Relaxed crystal structures

BiMg16Sb7N24 (Pm), relaxed in r2SCANh:
{"group": "Pm", "cell": {"a": 7.963, "b": 10.261, "c": 7.967, "beta": 95.45}, "sites": [["Mg", "2c", 0.0811, 0.1718, 0.9189], ["Mg", "2c", 0.5884, 0.1716, 0.4254], ["Mg", "2c", 0.1713, 0.1726, 0.3365], ["Mg", "2c", 0.6736, 0.1704, 0.8341], ["Mg", "2c", 0.3353, 0.3298, 0.6723], ["Mg", "2c", 0.835, 0.3299, 0.1722], ["Mg", "2c", 0.4236, 0.3321, 0.0846], ["Mg", "2c", 0.9232, 0.331, 0.5843], ["Bi", "1a", 0.4106, 0, 0.0899], ["Sb", "1a", 0.9147, 0, 0.588], ["Sb", "1a", 0.3395, 0, 0.6594], ["Sb", "1a", 0.8412, 0, 0.1646], ["Sb", "1b", 0.6638, 0.5, 0.8378], ["Sb", "1b", 0.1634, 0.5, 0.3379], ["Sb", "1b", 0.5886, 0.5, 0.4129], ["Sb", "1b", 0.089, 0.5, 0.9126], ["N", "1a", 0.6241, 0, 0.278], ["N", "1a", 0.1168, 0, 0.7661], ["N", "1a", 0.0203, 0, 0.3654], ["N", "1a", 0.5216, 0, 0.8549], ["N", "1b", 0.8652, 0.5, 0.0159], ["N", "1b", 0.3649, 0.5, 0.516], ["N", "1b", 0.2666, 0.5, 0.1143], ["N", "1b", 0.7664, 0.5, 0.6142], ["N", "2c", 0.2778, 0.1693, 0.1104], ["N", "2c", 0.79, 0.1609, 0.6126], ["N", "2c", 0.3618, 0.1609, 0.534], ["N", "2c", 0.8598, 0.1599, 0.0364], ["N", "2c", 0.5367, 0.3401, 0.8606], ["N", "2c", 0.0349, 0.3411, 0.361], ["N", "2c", 0.6117, 0.3401, 0.286], ["N", "2c", 0.1111, 0.3409, 0.7842]]}

Mg16ReSb7N24 (Pm), relaxed in r2SCANh:
{"group": "Pm", "cell": {"a": 7.969, "b": 10.203, "c": 7.913, "beta": 96.08}, "sites": [["Mg", "2c", 0.0811, 0.1688, 0.9189], ["Mg", "2c", 0.5808, 0.166, 0.4203], ["Mg", "2c", 0.1681, 0.1679, 0.3414], ["Mg", "2c", 0.6726, 0.1686, 0.8387], ["Mg", "2c", 0.3355, 0.3296, 0.6737], ["Mg", "2c", 0.8344, 0.3287, 0.1741], ["Mg", "2c", 0.4231, 0.3305, 0.0853], ["Mg", "2c", 0.9209, 0.3291, 0.5866], ["Re", "1a", 0.394, 0, 0.0937], ["Sb", "1a", 0.9128, 0, 0.5876], ["Sb", "1a", 0.3435, 0, 0.6727], ["Sb", "1a", 0.8325, 0, 0.1593], ["Sb", "1b", 0.663, 0.5, 0.8408], ["Sb", "1b", 0.1629, 0.5, 0.3416], ["Sb", "1b", 0.5877, 0.5, 0.4145], ["Sb", "1b", 0.088, 0.5, 0.9154], ["N", "1a", 0.6037, 0, 0.2546], ["N", "1a", 0.1153, 0, 0.7678], ["N", "1a", 0.015, 0, 0.3646], ["N", "1a", 0.5199, 0, 0.8843], ["N", "1b", 0.866, 0.5, 0.0194], ["N", "1b", 0.3662, 0.5, 0.5194], ["N", "1b", 0.2671, 0.5, 0.1183], ["N", "1b", 0.767, 0.5, 0.6176], ["N", "2c", 0.2874, 0.1543, 0.1147], ["N", "2c", 0.784, 0.1597, 0.6118], ["N", "2c", 0.3614, 0.1598, 0.5394], ["N", "2c", 0.8666, 0.162, 0.036], ["N", "2c", 0.5363, 0.3395, 0.8639], ["N", "2c", 0.0362, 0.3396, 0.3644], ["N", "2c", 0.6103, 0.339, 0.2872], ["N", "2c", 0.1137, 0.3394, 0.7885]]}

Mg16TcSb7N24 (Pm), relaxed in r2SCANh:
{"group": "Pm", "cell": {"a": 7.937, "b": 10.203, "c": 7.933, "beta": 95.71}, "sites": [["Mg", "2c", 0.0811, 0.1681, 0.9189], ["Mg", "2c", 0.579, 0.1683, 0.4179], ["Mg", "2c", 0.1682, 0.1681, 0.3342], ["Mg", "2c", 0.6681, 0.1695, 0.8339], ["Mg", "2c", 0.3314, 0.3294, 0.6702], ["Mg", "2c", 0.831, 0.3291, 0.1704], ["Mg", "2c", 0.419, 0.3282, 0.0821], ["Mg", "2c", 0.9185, 0.3291, 0.583], ["Tc", "1a", 0.4088, 0, 0.0872], ["Sb", "1a", 0.9084, 0, 0.5856], ["Sb", "1a", 0.3366, 0, 0.6644], ["Sb", "1a", 0.8324, 0, 0.16], ["Sb", "1b", 0.6593, 0.5, 0.8368], ["Sb", "1b", 0.1597, 0.5, 0.337], ["Sb", "1b", 0.5847, 0.5, 0.4108], ["Sb", "1b", 0.085, 0.5, 0.9116], ["N", "1a", 0.6078, 0, 0.2596], ["N", "1a", 0.1106, 0, 0.7638], ["N", "1a", 0.012, 0, 0.3625], ["N", "1a", 0.5124, 0, 0.8702], ["N", "1b", 0.8617, 0.5, 0.0155], ["N", "1b", 0.3618, 0.5, 0.5155], ["N", "1b", 0.264, 0.5, 0.1135], ["N", "1b", 0.7636, 0.5, 0.6132], ["N", "2c", 0.2862, 0.1516, 0.1097], ["N", "2c", 0.7805, 0.1602, 0.6088], ["N", "2c", 0.3574, 0.16, 0.5345], ["N", "2c", 0.86, 0.1605, 0.0334], ["N", "2c", 0.5321, 0.3395, 0.8596], ["N", "2c", 0.0329, 0.3391, 0.3594], ["N", "2c", 0.6068, 0.3393, 0.2833], ["N", "2c", 0.1087, 0.339, 0.7851]]}

Mg16TcSb7N24 (Pm), relaxed in HSEsol:
{"group": "Pm", "cell": {"a": 7.902, "b": 10.183, "c": 7.872, "beta": 96.22}, "sites": [["Mg", "2c", 0.0811, 0.1683, 0.9189], ["Mg", "2c", 0.5807, 0.1663, 0.4195], ["Mg", "2c", 0.1675, 0.1675, 0.3387], ["Mg", "2c", 0.6711, 0.1682, 0.838], ["Mg", "2c", 0.3354, 0.3291, 0.6723], ["Mg", "2c", 0.8344, 0.3289, 0.1732], ["Mg", "2c", 0.4247, 0.3304, 0.0841], ["Mg", "2c", 0.9214, 0.3288, 0.5857], ["Tc", "1a", 0.3963, 0, 0.0925], ["Sb", "1a", 0.912, 0, 0.5877], ["Sb", "1a", 0.3426, 0, 0.6712], ["Sb", "1a", 0.8303, 0, 0.1603], ["Sb", "1b", 0.6641, 0.5, 0.8396], ["Sb", "1b", 0.164, 0.5, 0.3405], ["Sb", "1b", 0.5887, 0.5, 0.4144], ["Sb", "1b", 0.0891, 0.5, 0.9152], ["N", "1a", 0.6061, 0, 0.2576], ["N", "1a", 0.1153, 0, 0.7674], ["N", "1a", 0.013, 0, 0.3643], ["N", "1a", 0.5174, 0, 0.8805], ["N", "1b", 0.8672, 0.5, 0.0188], ["N", "1b", 0.3672, 0.5, 0.519], ["N", "1b", 0.2685, 0.5, 0.1181], ["N", "1b", 0.7685, 0.5, 0.6173], ["N", "2c", 0.2928, 0.1535, 0.1138], ["N", "2c", 0.7847, 0.1597, 0.6123], ["N", "2c", 0.3603, 0.1592, 0.538], ["N", "2c", 0.8658, 0.1609, 0.0374], ["N", "2c", 0.5376, 0.34, 0.8627], ["N", "2c", 0.0376, 0.3399, 0.3635], ["N", "2c", 0.6113, 0.3394, 0.2878], ["N", "2c", 0.1143, 0.3393, 0.7895]]}

Mg16Sb8N23F (P1), relaxed in r2SCANh:
{"group": "P1", "cell": {"a": 7.964, "b": 10.291, "c": 7.929, "alpha": 89.86, "beta": 95.77, "gamma": 90.87}, "sites": [["Mg", "1a", 0.0811, 0.1703, 0.9189], ["Mg", "1a", 0.1067, 0.8238, 0.9337], ["Mg", "1a", 0.6061, 0.1594, 0.4335], ["Mg", "1a", 0.6016, 0.821, 0.4316], ["Mg", "1a", 0.1763, 0.1723, 0.3554], ["Mg", "1a", 0.1922, 0.8246, 0.3411], ["Mg", "1a", 0.685, 0.1608, 0.8462], ["Mg", "1a", 0.6907, 0.8225, 0.8438], ["Mg", "1a", 0.3496, 0.3236, 0.6793], ["Mg", "1a", 0.3511, 0.6645, 0.6821], ["Mg", "1a", 0.8464, 0.3223, 0.1829], ["Mg", "1a", 0.852, 0.6637, 0.1814], ["Mg", "1a", 0.4326, 0.3353, 0.0929], ["Mg", "1a", 0.442, 0.667, 0.0949], ["Mg", "1a", 0.935, 0.3274, 0.5975], ["Mg", "1a", 0.9379, 0.6644, 0.593], ["Sb", "1a", 0.43, -0.0006, 0.1012], ["Sb", "1a", 0.9316, -0.007, 0.5977], ["Sb", "1a", 0.3581, -0.0072, 0.6729], ["Sb", "1a", 0.8555, -0.0097, 0.1735], ["Sb", "1a", 0.6776, 0.4924, 0.8487], ["Sb", "1a", 0.1762, 0.4972, 0.3486], ["Sb", "1a", 0.6019, 0.4917, 0.4223], ["Sb", "1a", 0.1043, 0.4966, 0.9228], ["N", "1a", 0.6398, -0.013, 0.2818], ["N", "1a", 0.1342, -0.002, 0.7787], ["N", "1a", 0.0381, -0.0039, 0.3741], ["N", "1a", 0.5383, -0.0118, 0.871], ["N", "1a", 0.8806, 0.4921, 0.0265], ["N", "1a", 0.3795, 0.494, 0.5263], ["N", "1a", 0.2818, 0.5014, 0.1256], ["N", "1a", 0.7799, 0.4922, 0.625], ["F", "1a", 0.2282, 0.2308, 0.1276], ["N", "1a", 0.31, 0.8319, 0.1203], ["N", "1a", 0.8077, 0.1529, 0.6254], ["N", "1a", 0.8053, 0.8322, 0.6204], ["N", "1a", 0.3777, 0.1538, 0.5412], ["N", "1a", 0.3776, 0.8335, 0.5455], ["N", "1a", 0.8736, 0.1523, 0.0483], ["N", "1a", 0.882, 0.8327, 0.0448], ["N", "1a", 0.549, 0.3309, 0.8724], ["N", "1a", 0.5536, 0.6514, 0.8705], ["N", "1a", 0.0436, 0.3396, 0.3767], ["N", "1a", 0.0524, 0.6559, 0.3708], ["N", "1a", 0.6188, 0.3307, 0.2943], ["N", "1a", 0.6303, 0.6511, 0.2966], ["N", "1a", 0.1279, 0.3381, 0.7937], ["N", "1a", 0.1268, 0.6553, 0.7939]]}

Mg16ReSb7N24 (Pm), no spin, relaxed in r2SCANh:
{"group": "Pm", "cell": {"a": 7.926, "b": 10.168, "c": 8.031, "beta": 94.44}, "sites": [["Mg", "2c", 0.0811, 0.165, 0.9189], ["Mg", "2c", 0.5757, 0.1727, 0.4317], ["Mg", "2c", 0.1578, 0.1692, 0.3349], ["Mg", "2c", 0.6713, 0.17, 0.8469], ["Mg", "2c", 0.328, 0.3266, 0.6709], ["Mg", "2c", 0.8291, 0.3312, 0.1754], ["Mg", "2c", 0.4191, 0.331, 0.0866], ["Mg", "2c", 0.9171, 0.3289, 0.5892], ["Re", "1a", 0.415, 0, 0.1098], ["Sb", "1a", 0.9058, 0, 0.5925], ["Sb", "1a", 0.3427, 0, 0.6592], ["Sb", "1a", 0.8293, 0, 0.1699], ["Sb", "1b", 0.6556, 0.5, 0.8383], ["Sb", "1b", 0.1571, 0.5, 0.3415], ["Sb", "1b", 0.5819, 0.5, 0.415], ["Sb", "1b", 0.0825, 0.5, 0.916], ["N", "1a", 0.604, 0, 0.2806], ["N", "1a", 0.1059, 0, 0.7622], ["N", "1a", 0.0053, 0, 0.3665], ["N", "1a", 0.5406, 0, 0.9371], ["N", "1b", 0.8548, 0.5, 0.0156], ["N", "1b", 0.3563, 0.5, 0.5181], ["N", "1b", 0.259, 0.5, 0.1158], ["N", "1b", 0.7588, 0.5, 0.6145], ["N", "2c", 0.2906, 0.15, 0.1106], ["N", "2c", 0.775, 0.1608, 0.6177], ["N", "2c", 0.3423, 0.1635, 0.5218], ["N", "2c", 0.8622, 0.1605, 0.0432], ["N", "2c", 0.5272, 0.3385, 0.8614], ["N", "2c", 0.025, 0.3409, 0.3617], ["N", "2c", 0.6026, 0.3394, 0.2861], ["N", "2c", 0.1048, 0.3386, 0.7894]]}

Mg16TcSb7N24 (Pm), no spin, relaxed in r2SCANh:
{"group": "Pm", "cell": {"a": 7.945, "b": 10.213, "c": 7.915, "beta": 95.97}, "sites": [["Mg", "2c", 0.0811, 0.1684, 0.9189], ["Mg", "2c", 0.5809, 0.1665, 0.4195], ["Mg", "2c", 0.1677, 0.1677, 0.3385], ["Mg", "2c", 0.6711, 0.1682, 0.8379], ["Mg", "2c", 0.3354, 0.3292, 0.6721], ["Mg", "2c", 0.8345, 0.329, 0.1729], ["Mg", "2c", 0.4248, 0.3305, 0.084], ["Mg", "2c", 0.9213, 0.3288, 0.5855], ["Tc", "1a", 0.3957, 0, 0.092], ["Sb", "1a", 0.9118, 0, 0.5875], ["Sb", "1a", 0.3423, 0, 0.67], ["Sb", "1a", 0.8302, 0, 0.1603], ["Sb", "1b", 0.6636, 0.5, 0.8391], ["Sb", "1b", 0.1635, 0.5, 0.3401], ["Sb", "1b", 0.5885, 0.5, 0.4136], ["Sb", "1b", 0.0889, 0.5, 0.9144], ["N", "1a", 0.6047, 0, 0.2579], ["N", "1a", 0.1146, 0, 0.7674], ["N", "1a", 0.0137, 0, 0.3637], ["N", "1a", 0.5172, 0, 0.8791], ["N", "1b", 0.8662, 0.5, 0.0183], ["N", "1b", 0.3662, 0.5, 0.5185], ["N", "1b", 0.2682, 0.5, 0.1169], ["N", "1b", 0.7682, 0.5, 0.6162], ["N", "2c", 0.2917, 0.1542, 0.1127], ["N", "2c", 0.7838, 0.16, 0.6116], ["N", "2c", 0.3598, 0.1597, 0.5367], ["N", "2c", 0.865, 0.1611, 0.0363], ["N", "2c", 0.5366, 0.3397, 0.8619], ["N", "2c", 0.0366, 0.3396, 0.3627], ["N", "2c", 0.6109, 0.3392, 0.2866], ["N", "2c", 0.1136, 0.339, 0.7882]]}

Mg16Sb8N23Cl (P1), relaxed in r2SCANh:
{"group": "P1", "cell": {"a": 8.029, "b": 10.32, "c": 8.001, "alpha": 90.02, "beta": 95.47, "gamma": 90.79}, "sites": [["Mg", "1a", 0.06, 0.162, 0.892], ["Mg", "1a", 0.1409, 0.8184, 0.9618], ["Mg", "1a", 0.6411, 0.1509, 0.4641], ["Mg", "1a", 0.6347, 0.8103, 0.4608], ["Mg", "1a", 0.2063, 0.1638, 0.4145], ["Mg", "1a", 0.2262, 0.8174, 0.3673], ["Mg", "1a", 0.6986, 0.1523, 0.8699], ["Mg", "1a", 0.7248, 0.8155, 0.8726], ["Mg", "1a", 0.3803, 0.3203, 0.7108], ["Mg", "1a", 0.384, 0.6577, 0.7095], ["Mg", "1a", 0.884, 0.3145, 0.2069], ["Mg", "1a", 0.8859, 0.6578, 0.2092], ["Mg", "1a", 0.4869, 0.3418, 0.1229], ["Mg", "1a", 0.4737, 0.6623, 0.1204], ["Mg", "1a", 0.9582, 0.3286, 0.6143], ["Mg", "1a", 0.9749, 0.6565, 0.6217], ["Sb", "1a", 0.4742, -0.0106, 0.137], ["Sb", "1a", 0.9589, -0.0218, 0.6167], ["Sb", "1a", 0.3873, -0.0187, 0.7037], ["Sb", "1a", 0.8904, -0.0152, 0.1979], ["Sb", "1a", 0.7132, 0.4895, 0.8743], ["Sb", "1a", 0.2095, 0.4911, 0.3736], ["Sb", "1a", 0.6338, 0.4874, 0.4501], ["Sb", "1a", 0.1373, 0.4898, 0.9474], ["N", "1a", 0.6852, -0.0257, 0.3192], ["N", "1a", 0.1587, -0.014, 0.7959], ["N", "1a", 0.0705, -0.011, 0.3997], ["N", "1a", 0.5664, -0.0235, 0.8972], ["N", "1a", 0.914, 0.4864, 0.0511], ["N", "1a", 0.411, 0.4873, 0.5504], ["N", "1a", 0.3144, 0.4979, 0.1504], ["N", "1a", 0.8093, 0.4903, 0.65], ["Cl", "1a", 0.2437, 0.2137, 0.1338], ["N", "1a", 0.3429, 0.8266, 0.1479], ["N", "1a", 0.8503, 0.1448, 0.6624], ["N", "1a", 0.8345, 0.8198, 0.6479], ["N", "1a", 0.4163, 0.146, 0.5816], ["N", "1a", 0.4092, 0.8253, 0.5706], ["N", "1a", 0.8839, 0.1443, 0.0671], ["N", "1a", 0.9162, 0.826, 0.0711], ["N", "1a", 0.5816, 0.3304, 0.8966], ["N", "1a", 0.5859, 0.646, 0.8971], ["N", "1a", 0.0755, 0.335, 0.4034], ["N", "1a", 0.0849, 0.6492, 0.3974], ["N", "1a", 0.6601, 0.3246, 0.3281], ["N", "1a", 0.6612, 0.6433, 0.3195], ["N", "1a", 0.1491, 0.3376, 0.8046], ["N", "1a", 0.1612, 0.6496, 0.8221]]}

Mg16Sb8N23F (P1), relaxed in r2SCANh:
{"group": "P1", "cell": {"a": 8.036, "b": 10.182, "c": 7.954, "alpha": 89.89, "beta": 83.56, "gamma": 89.85}, "sites": [["Mg", "1a", 0.104, 0.1663, 0.085], ["Mg", "1a", 0.5767, 0.165, 0.5939], ["Mg", "1a", 0.3342, 0.6641, 0.3432], ["Mg", "1a", 0.8317, 0.664, 0.8438], ["Mg", "1a", 0.8246, 0.9946, 0.8398], ["Mg", "1a", 0.327, 0.9933, 0.3391], ["Mg", "1a", 0.0775, 0.4958, 0.0859], ["Mg", "1a", 0.5792, 0.4929, 0.5859], ["Mg", "1a", 0.9266, 0.9954, 0.4341], ["Mg", "1a", 0.4138, 0.0012, 0.9253], ["Mg", "1a", 0.1654, 0.5039, 0.6785], ["Mg", "1a", 0.6642, 0.5004, 0.1735], ["Mg", "1a", 0.658, 0.8339, 0.1673], ["Mg", "1a", 0.1619, 0.829, 0.6732], ["Mg", "1a", 0.9218, 0.3385, 0.4284], ["Mg", "1a", 0.41, 0.3344, 0.92], ["Sb", "1a", 0.6699, 0.1588, 0.1778], ["Sb", "1a", 0.1684, 0.1611, 0.6745], ["Sb", "1a", 0.9181, 0.6605, 0.4229], ["Sb", "1a", 0.4202, 0.6606, 0.923], ["Sb", "1a", 0.581, 0.8368, 0.5829], ["Sb", "1a", 0.0797, 0.8345, 0.0834], ["Sb", "1a", 0.8269, 0.3346, 0.8365], ["Sb", "1a", 0.3294, 0.3368, 0.3361], ["N", "1a", 0.4596, 0.1711, 0.358], ["N", "1a", 0.972, 0.1723, 0.8624], ["N", "1a", 0.7219, 0.6728, 0.6068], ["N", "1a", 0.2219, 0.6722, 0.1064], ["N", "1a", 0.8961, 0.8255, 0.2816], ["N", "1a", 0.3975, 0.8239, 0.7804], ["N", "1a", 0.1497, 0.3288, 0.539], ["N", "1a", 0.6393, 0.3246, 0.0269], ["F", "1a", 0.9868, 0.1667, 0.3238], ["N", "1a", 0.3733, 0.1664, 0.7831], ["N", "1a", 0.126, 0.6653, 0.5268], ["N", "1a", 0.6267, 0.6656, 0.0287], ["N", "1a", 0.6299, 0.0059, 0.0351], ["N", "1a", 0.1419, 0.0014, 0.547], ["N", "1a", 0.8868, 0.5044, 0.2877], ["N", "1a", 0.3881, 0.507, 0.786], ["N", "1a", 0.7167, 0.9934, 0.6105], ["N", "1a", 0.2134, 0.9885, 0.1164], ["N", "1a", 0.9618, 0.4903, 0.8658], ["N", "1a", 0.4657, 0.491, 0.3655], ["N", "1a", 0.4752, 0.8303, 0.3755], ["N", "1a", 0.9729, 0.8297, 0.8761], ["N", "1a", 0.7287, 0.3273, 0.6214], ["N", "1a", 0.2253, 0.3365, 0.1259]]}

Mg12Sb6ON17 (P1), relaxed in r2SCANh:
{"group": "P1", "cell": {"a": 12.247, "b": 10.234, "c": 7.938, "alpha": 90.1, "beta": 76.59, "gamma": 90.61}, "sites": [["Mg", "1a", 0.047, 0.174, 0.89], ["Mg", "1a", 0.0622, 0.8264, 0.8909], ["Mg", "1a", 0.3912, 0.1564, 0.2201], ["Mg", "1a", 0.3925, 0.8152, 0.2272], ["Mg", "1a", 0.7258, 0.162, 0.5523], ["Mg", "1a", 0.7258, 0.8213, 0.5492], ["Mg", "1a", 0.11, 0.1733, 0.2751], ["Mg", "1a", 0.1179, 0.8259, 0.2682], ["Mg", "1a", 0.4471, 0.1588, 0.6041], ["Mg", "1a", 0.4452, 0.8218, 0.6041], ["Mg", "1a", 0.7804, 0.1643, 0.938], ["Mg", "1a", 0.7884, 0.8208, 0.9388], ["Mg", "1a", 0.2215, 0.3219, 0.554], ["Mg", "1a", 0.2232, 0.6634, 0.5571], ["Mg", "1a", 0.5537, 0.3206, 0.8866], ["Mg", "1a", 0.5564, 0.6584, 0.8889], ["Mg", "1a", 0.8906, 0.324, 0.2228], ["Mg", "1a", 0.8921, 0.6638, 0.2232], ["Mg", "1a", 0.2727, 0.3251, 0.9427], ["Mg", "1a", 0.2827, 0.6675, 0.9404], ["Mg", "1a", 0.6151, 0.3206, 0.2706], ["Mg", "1a", 0.6155, 0.6596, 0.2702], ["Mg", "1a", 0.9455, 0.328, 0.6079], ["Mg", "1a", 0.9495, 0.666, 0.6055], ["Sb", "1a", 0.2797, 0.0036, 0.953], ["Sb", "1a", 0.6093, -0.0104, 0.2779], ["Sb", "1a", 0.9437, -0.0047, 0.6121], ["Sb", "1a", 0.2277, -0.0075, 0.5453], ["Sb", "1a", 0.5634, -0.0064, 0.8853], ["Sb", "1a", 0.8923, -0.006, 0.2116], ["Sb", "1a", 0.4407, 0.4897, 0.6114], ["Sb", "1a", 0.7748, 0.4934, 0.9451], ["Sb", "1a", 0.1077, 0.4964, 0.2798], ["Sb", "1a", 0.3914, 0.4878, 0.2099], ["Sb", "1a", 0.7253, 0.4919, 0.5443], ["Sb", "1a", 0.0592, 0.4964, 0.879], ["N", "1a", 0.4244, 0.9742, 0.0599], ["N", "1a", 0.7427, -0.0093, 0.3902], ["N", "1a", 0.0774, -0.0026, 0.7244], ["N", "1a", 0.0113, -0.0034, 0.3531], ["N", "1a", 0.3484, 0.9879, 0.6815], ["N", "1a", 0.6842, -0.0121, 0.0177], ["N", "1a", 0.5757, 0.4919, 0.7214], ["N", "1a", 0.9087, 0.4942, 0.0561], ["N", "1a", 0.2435, 0.4929, 0.3889], ["N", "1a", 0.1772, 0.5026, 0.0216], ["N", "1a", 0.5102, 0.4889, 0.3528], ["N", "1a", 0.8426, 0.4958, 0.6875], ["O", "1a", 0.1495, 0.2074, 0.0315], ["N", "1a", 0.1961, 0.8369, 0.008], ["N", "1a", 0.5256, 0.1497, 0.341], ["N", "1a", 0.5282, 0.8275, 0.3497], ["N", "1a", 0.8577, 0.1542, 0.6775], ["N", "1a", 0.8557, 0.8348, 0.6755], ["N", "1a", 0.2408, 0.1521, 0.4058], ["N", "1a", 0.2418, 0.8318, 0.4104], ["N", "1a", 0.5763, 0.1463, 0.7396], ["O", "1a", 0.5768, 0.832, 0.7416], ["N", "1a", 0.8994, 0.1541, 0.08], ["N", "1a", 0.911, 0.8333, 0.0775], ["N", "1a", 0.3559, 0.3287, 0.6789], ["N", "1a", 0.3596, 0.6513, 0.6782], ["N", "1a", 0.6878, 0.3329, 0.0076], ["N", "1a", 0.6906, 0.6543, 0.0068], ["N", "1a", 0.0184, 0.3405, 0.3527], ["N", "1a", 0.0248, 0.6569, 0.345], ["N", "1a", 0.4043, 0.3271, 0.0744], ["N", "1a", 0.4101, 0.649, 0.0759], ["N", "1a", 0.7397, 0.3319, 0.4095], ["N", "1a", 0.7407, 0.6518, 0.4088], ["N", "1a", 0.0721, 0.3399, 0.7376], ["N", "1a", 0.0739, 0.6571, 0.7443]]}

Mg16Sb8N23H (P1), relaxed in r2SCANh:
{"group": "P1", "cell": {"a": 7.954, "b": 10.283, "c": 7.921, "alpha": 89.81, "beta": 95.82, "gamma": 90.87}, "sites": [["Mg", "1a", 0.0811, 0.1703, 0.9189], ["Mg", "1a", 0.1, 0.8238, 0.9274], ["Mg", "1a", 0.5997, 0.1597, 0.4271], ["Mg", "1a", 0.5954, 0.8216, 0.4254], ["Mg", "1a", 0.1706, 0.1737, 0.3444], ["Mg", "1a", 0.1858, 0.8248, 0.3353], ["Mg", "1a", 0.6808, 0.1611, 0.8408], ["Mg", "1a", 0.6842, 0.8227, 0.8376], ["Mg", "1a", 0.3437, 0.3231, 0.673], ["Mg", "1a", 0.3447, 0.6645, 0.6761], ["Mg", "1a", 0.8397, 0.3224, 0.1771], ["Mg", "1a", 0.8456, 0.6637, 0.1756], ["Mg", "1a", 0.4218, 0.333, 0.0874], ["Mg", "1a", 0.4357, 0.6676, 0.0892], ["Mg", "1a", 0.9296, 0.3267, 0.593], ["Mg", "1a", 0.9311, 0.6645, 0.5871], ["Sb", "1a", 0.4226, 0.0006, 0.094], ["Sb", "1a", 0.9261, -0.006, 0.5924], ["Sb", "1a", 0.3523, -0.0065, 0.666], ["Sb", "1a", 0.8493, -0.0097, 0.168], ["Sb", "1a", 0.6704, 0.4919, 0.8433], ["Sb", "1a", 0.1698, 0.4972, 0.3429], ["Sb", "1a", 0.5956, 0.4913, 0.4162], ["Sb", "1a", 0.0979, 0.4965, 0.9176], ["N", "1a", 0.6324, -0.0118, 0.2748], ["N", "1a", 0.1291, -0.0014, 0.7736], ["N", "1a", 0.0324, -0.0035, 0.3683], ["N", "1a", 0.5326, -0.0108, 0.8648], ["N", "1a", 0.874, 0.492, 0.0209], ["N", "1a", 0.3734, 0.4939, 0.5208], ["N", "1a", 0.2755, 0.502, 0.1201], ["N", "1a", 0.7735, 0.4916, 0.6197], ["H", "1a", 0.2204, 0.2369, 0.126], ["N", "1a", 0.3034, 0.8327, 0.1142], ["N", "1a", 0.8006, 0.1532, 0.6189], ["N", "1a", 0.7995, 0.833, 0.6144], ["N", "1a", 0.3709, 0.1541, 0.5332], ["N", "1a", 0.3717, 0.8336, 0.5397], ["N", "1a", 0.8706, 0.1525, 0.0435], ["N", "1a", 0.8754, 0.8327, 0.0389], ["N", "1a", 0.5424, 0.33, 0.8675], ["N", "1a", 0.5472, 0.6515, 0.8648], ["N", "1a", 0.0367, 0.3398, 0.3712], ["N", "1a", 0.0462, 0.6561, 0.3652], ["N", "1a", 0.6115, 0.3305, 0.2874], ["N", "1a", 0.6241, 0.6514, 0.2912], ["N", "1a", 0.1234, 0.3372, 0.7901], ["N", "1a", 0.1203, 0.6551, 0.788]]}

Mg16Sb8N23F (P1), relaxed in r2SCAN:
{"group": "P1", "cell": {"a": 10.315, "b": 11.813, "c": 7.953, "alpha": 68.43, "beta": 50.35, "gamma": 90.63}, "sites": [["Mg", "1a", 0.19, 0.084, 0.975], ["Mg", "1a", 0.1666, 0.5777, 0.0071], ["Mg", "1a", 0.6651, 0.3263, 0.0114], ["Mg", "1a", 0.6618, 0.8291, 0.0102], ["Mg", "1a", 0.8232, 0.0763, 0.0123], ["Mg", "1a", 0.8287, 0.5787, 0.0023], ["Mg", "1a", 0.3276, 0.3309, 0.0055], ["Mg", "1a", 0.3246, 0.8261, 0.009], ["Mg", "1a", 0.9276, 0.7812, 0.5005], ["Mg", "1a", 0.9143, 0.2894, 0.509], ["Mg", "1a", 0.42, 0.0393, 0.5075], ["Mg", "1a", 0.4158, 0.5399, 0.5104], ["Mg", "1a", 0.5772, 0.7922, 0.5073], ["Mg", "1a", 0.5797, 0.2934, 0.504], ["Mg", "1a", 0.0912, 0.0415, 0.5024], ["Mg", "1a", 0.0778, 0.5352, 0.5096], ["Sb", "1a", 0.7523, 0.0313, 0.5067], ["Sb", "1a", 0.7509, 0.5358, 0.4998], ["Sb", "1a", 0.2485, 0.2848, 0.5037], ["Sb", "1a", 0.2536, 0.7851, 0.4978], ["Sb", "1a", 0.502, 0.5877, 0.9981], ["Sb", "1a", 0.4991, 0.0864, 1.0031], ["Sb", "1a", -0.0006, 0.8356, 0.9965], ["Sb", "1a", -0.0048, 0.3336, 1.0094], ["N", "1a", 0.5452, 0.9503, 0.8964], ["N", "1a", 0.5611, 0.4526, 0.8818], ["N", "1a", 0.0592, 0.1988, 0.8876], ["N", "1a", 0.0601, 0.701, 0.8802], ["N", "1a", 0.812, 0.7314, 0.379], ["N", "1a", 0.8023, 0.2309, 0.3876], ["N", "1a", 0.3142, 0.9787, 0.3856], ["N", "1a", 0.3118, 0.479, 0.3803], ["F", "1a", 0.0727, 0.965, 0.3301], ["N", "1a", 0.9612, 0.4869, 0.3969], ["N", "1a", 0.4573, 0.2348, 0.4051], ["N", "1a", 0.4628, 0.7357, 0.3984], ["N", "1a", 0.6381, 0.9871, 0.4014], ["N", "1a", 0.6419, 0.4901, 0.3933], ["N", "1a", 0.1399, 0.2361, 0.3975], ["N", "1a", 0.1447, 0.728, 0.4001], ["N", "1a", 0.7173, 0.6921, 0.8869], ["N", "1a", 0.7123, 0.1869, 0.8987], ["N", "1a", 0.2098, 0.9346, 0.8981], ["N", "1a", 0.2102, 0.4362, 0.8994], ["N", "1a", 0.3918, 0.6859, 0.8968], ["N", "1a", 0.396, 0.1923, 0.8946], ["N", "1a", 0.8928, 0.9376, 0.8891], ["N", "1a", 0.8906, 0.4346, 0.8991]]}
